Relaxed point defects in LaAu2Si2 (I4/mmm)

Each is one defect in a periodic cell, named by the atoms that it adds and removes. Nearby atoms may have rearranged, and its site needn't be the most stable one. Unless it was free, the lattice is the bulk crystal's, which may come from another functional.

One Au vacancy (Au19La10Si20), relaxed in r2SCAN:
49
Lattice="-8.7482 4.3741 0 -6.5611 -6.5611 -5.1201 -10.9352 -6.5611 5.1201" pbc="T T T"
La -6.564 -6.532 -5.089
Si -13.147 -4.364 -3.925
Si -8.76 -4.38 -3.932
Au -10.912 -8.705 -2.562
Au -17.512 -6.594 -2.583
Au -8.654 -6.471 -2.575
Au -11.002 -4.329 -2.557
Au -8.629 -2.297 -2.572
Au -13.223 -2.092 -2.57
Au -10.876 -0.03 -2.552
Au -13.124 -6.568 -2.541
Au -15.331 -4.396 -2.549
Si -15.281 -10.936 -1.171
Si -19.682 -6.552 -1.179
Si -15.316 -6.578 -1.18
Si -10.913 -6.542 -1.197
Si -15.307 -2.174 -1.191
Si -10.925 -2.182 -1.202
Si -6.548 -2.193 -1.194
Si -10.94 2.179 -1.188
La -17.494 -8.781 0.031
La -13.113 -8.756 0.014
La -21.866 -8.748 0.011
La -17.492 -4.37 -0.012
La -13.14 -4.369 -0.001
La -8.716 -4.368 -0.046
La -13.14 -0.005 -0.041
La -8.737 -0.008 -0.001
La -4.389 0.009 0.007
Si -15.307 -10.937 1.193
Si -19.673 -6.569 1.193
Si -15.319 -6.576 1.192
Si -10.94 -6.557 1.177
Si -15.311 -2.205 1.176
Si -10.936 -2.194 1.168
Si -6.559 -2.176 1.174
Si -10.941 2.186 1.186
Au -10.923 -4.378 2.516
Au -15.276 0.003 2.535
Au -15.383 -8.846 2.554
Au -13.154 -6.584 2.583
Au -17.505 -6.536 2.57
Au -15.323 -4.384 2.552
Au -19.668 -4.345 2.571
Au -17.488 -2.157 2.566
Au -13.129 -2.197 2.581
Au -8.741 -2.211 2.573
Si -17.488 -4.355 3.949
Si -13.124 -4.382 3.937

One Si vacancy (Au20La10Si19), relaxed in r2SCAN:
49
Lattice="-8.7482 4.3741 0 -6.5611 -6.5611 -5.1201 -10.9352 -6.5611 5.1201" pbc="T T T"
Si -13.139 -4.38 -3.913
Si -8.74 -4.372 -3.908
Au -10.97 -8.772 -2.559
Au -17.508 -6.594 -2.57
Au -13.088 -6.587 -2.564
Au -8.653 -6.564 -2.578
Au -6.551 -4.482 -2.56
Au -10.943 -4.377 -2.568
Au -15.32 -4.284 -2.574
Au -13.202 -2.193 -2.597
Au -8.773 -2.159 -2.562
Au -10.915 0.015 -2.552
Si -15.319 -10.933 -1.164
Si -19.685 -6.571 -1.179
Si -10.849 -6.568 -1.188
Si -15.297 -6.488 -1.197
Si -6.567 -2.27 -1.2
Si -11.009 -2.188 -1.189
Si -10.924 2.196 -1.163
La -21.869 -8.749 -0.007
La -17.495 -8.737 0.013
La -13.121 -8.736 -0.002
La -17.485 -4.366 -0.01
La -13.124 -4.368 -0.019
La -8.754 -4.382 -0.016
La -13.135 -0.022 -0.01
La -8.751 -0.018 0.01
La -4.384 -0.012 0.009
La -0.002 0 0.001
Si -15.313 -2.189 1.118
Si -15.303 -10.931 1.213
Si -10.942 -6.552 1.184
Si -19.667 -6.537 1.176
Si -15.316 -6.538 1.18
Si -10.946 -2.206 1.178
Si -6.582 -2.208 1.172
Si -10.953 2.178 1.212
Au -15.298 -8.726 2.551
Au -17.49 -6.574 2.59
Au -13.14 -6.552 2.56
Au -19.67 -4.364 2.561
Au -15.306 -4.353 2.567
Au -10.939 -4.375 2.562
Au -17.486 -2.189 2.573
Au -13.134 -2.205 2.575
Au -8.756 -2.181 2.574
Au -15.32 -0.013 2.553
Si -17.494 -4.384 3.955
Si -13.116 -4.385 3.962
